Relaxed structures: P6/mmm YSi2(10-10) on Pnma SrHfO3(010)

2 cells of YSi2(10-10) on 1 of SrHfO3(010), with [1-21-3] along [001]; the film is strained by +2.6% and +0.3% in the plane and −1.0% along its normal. The learned potential PET-MAD placed the film on the substrate, for up to three pairs of terminations. DFT then relaxed up to 6 Å on each side of the interface, with the rest of the substrate held and the rest of the film rigid, and the same atoms of each slab alone.

The interface (10 Hf, 30 O, 16 Si, 10 Sr and 8 Y atoms), relaxed in r2SCAN+rVV10:
74
Lattice="5.7614 0 0 0 5.779 0 0 0 46.08" pbc="T T F"
O 3.241 2.734 6.53
O 5.402 5.622 6.529
Sr 2.999 0.218 6.669
Sr 5.648 3.11 6.673
O 1.177 1.712 8.291
O 1.706 4.602 8.292
Hf 0.015 0.022 8.525
Hf 2.866 2.91 8.525
O 4.068 1.192 8.813
O 4.577 4.08 8.813
O 0.386 0.096 10.608
Sr 5.743 2.741 10.625
O 2.497 2.986 10.608
Sr 2.902 5.629 10.624
O 4.139 1.263 12.348
O 4.503 4.152 12.348
Hf 0 0 12.639
Hf 2.881 2.889 12.639
O 1.258 1.627 12.931
O 1.622 4.516 12.931
Sr 2.851 0.141 14.676
O 3.273 2.81 14.676
Sr 0.03 3.031 14.676
O 5.369 5.7 14.676
O 1.258 1.627 16.421
O 1.622 4.516 16.421
Hf 0 0 16.713
Hf 2.881 2.889 16.713
O 4.139 1.263 17.004
O 4.503 4.152 17.004
O 0.393 0.079 18.749
Sr 5.731 2.748 18.749
O 2.488 2.969 18.749
Sr 2.91 5.638 18.749
O 4.144 1.261 20.503
O 4.529 4.133 20.511
Hf 2.875 2.894 20.781
Hf 0.014 5.756 20.784
O 1.665 4.553 21.025
O 1.26 1.634 21.08
Sr 2.882 0.156 22.818
O 3.258 2.837 22.828
Sr 5.737 2.866 22.846
O 5.368 5.764 22.828
O 1.465 4.367 24.163
O 1.428 1.471 24.7
Hf 2.81 2.998 24.818
Hf 0.074 5.703 24.819
O 4.318 1.449 24.892
O 4.342 4.326 25.226
Si 4.297 1.432 26.67
Si 1.447 4.35 26.995
Y 4.334 4.336 27.649
Y 1.439 1.467 27.904
Si 4.33 1.462 29.085
Si 1.466 4.368 29.243
Si 5.731 0.038 30.282
Si 2.944 2.901 30.281
Y 2.892 0.022 31.505
Y 0.019 2.913 31.505
Si 0.014 0.021 32.591
Si 2.894 2.91 32.591
Si 4.334 1.465 33.74
Si 1.453 4.354 33.74
Y 1.453 1.465 34.849
Y 4.333 4.355 34.849
Si 4.335 1.462 36.047
Si 1.454 4.352 36.047
Si 0.023 0.026 37.227
Si 2.904 2.915 37.227
Y 2.893 0.028 38.419
Y 0.012 2.917 38.419
Si 0.005 0.03 39.498
Si 2.886 2.919 39.498

The strained slab of P6/mmm YSi2(10-10) alone (16 Si and 8 Y atoms), relaxed in r2SCAN+rVV10:
24
Lattice="5.7614 0 0 0 5.779 0 0 0 25.92" pbc="T T F"
Si 4.338 1.477 6.671
Si 1.457 4.367 6.671
Y 1.458 1.477 7.794
Y 4.338 4.367 7.795
Si 4.34 1.479 8.934
Si 1.459 4.368 8.934
Si 0.015 0.03 10.097
Si 2.896 2.92 10.097
Y 2.897 0.031 11.302
Y 0.017 2.921 11.302
Si 0.018 0.031 12.389
Si 2.898 2.92 12.389
Si 4.338 1.475 13.538
Si 1.457 4.365 13.538
Y 1.456 1.476 14.647
Y 4.337 4.365 14.647
Si 4.339 1.473 15.845
Si 1.458 4.362 15.845
Si 0.027 0.036 17.025
Si 2.908 2.926 17.025
Y 2.897 0.038 18.217
Y 0.016 2.928 18.217
Si 0.009 0.04 19.296
Si 2.89 2.93 19.296

The interface (10 Hf, 30 O, 16 Si, 10 Sr and 8 Y atoms), relaxed in r2SCAN+rVV10:
74
Lattice="5.7614 0 0 0 5.779 0 0 0 48" pbc="T T F"
O 4.234 1.351 7.325
O 4.414 4.239 7.318
Hf 5.706 0.008 7.574
Hf 2.937 2.899 7.574
O 1.383 1.493 7.755
O 1.503 4.384 7.756
Sr 2.836 0.076 9.387
Sr 0.044 2.965 9.384
O 3.25 2.837 9.513
O 5.396 5.722 9.512
O 1.238 1.646 11.254
O 1.643 4.537 11.257
Hf 2.87 2.878 11.559
Hf 0.008 5.767 11.559
O 4.139 1.263 11.837
O 4.503 4.152 11.837
O 0.393 0.079 13.582
Sr 5.731 2.748 13.582
O 2.488 2.969 13.582
Sr 2.91 5.638 13.582
O 4.139 1.263 15.328
O 4.503 4.152 15.328
Hf 0 0 15.619
Hf 2.881 2.889 15.619
O 1.258 1.627 15.91
O 1.622 4.516 15.91
Sr 2.851 0.141 17.656
O 3.273 2.81 17.656
Sr 0.03 3.031 17.656
O 5.369 5.7 17.656
O 1.258 1.627 19.401
O 1.622 4.516 19.401
Hf 0 0 19.692
Hf 2.881 2.889 19.692
O 4.139 1.263 19.983
O 4.503 4.152 19.983
O 0.392 0.086 21.729
Sr 5.735 2.741 21.727
O 2.491 2.976 21.73
Sr 2.908 5.631 21.727
O 4.115 1.237 23.499
O 4.53 4.127 23.498
Hf 0.008 0 23.768
Hf 2.875 2.89 23.768
O 1.234 1.653 24.031
O 1.65 4.542 24.034
Sr 2.882 0.141 25.763
O 3.216 2.819 25.814
Sr 0 3.028 25.763
O 5.434 5.714 25.813
Si 5.674 0.04 27.653
Si 2.957 2.941 27.651
Y 2.856 0.041 29.218
Y 0.007 2.929 29.218
Si 5.739 0.038 30.155
Si 2.873 2.937 30.152
Si 4.312 1.499 31.398
Si 1.431 4.388 31.402
Y 1.422 1.509 32.575
Y 4.301 4.397 32.579
Si 4.294 1.515 33.713
Si 1.413 4.404 33.713
Si 5.734 0.07 34.862
Si 2.853 2.959 34.862
Y 2.852 0.07 35.971
Y 5.733 2.959 35.971
Si 5.734 0.067 37.169
Si 2.854 2.956 37.169
Si 4.304 1.52 38.349
Si 1.423 4.409 38.349
Y 1.412 1.522 39.541
Y 4.293 4.411 39.541
Si 4.286 1.524 40.62
Si 1.405 4.413 40.62
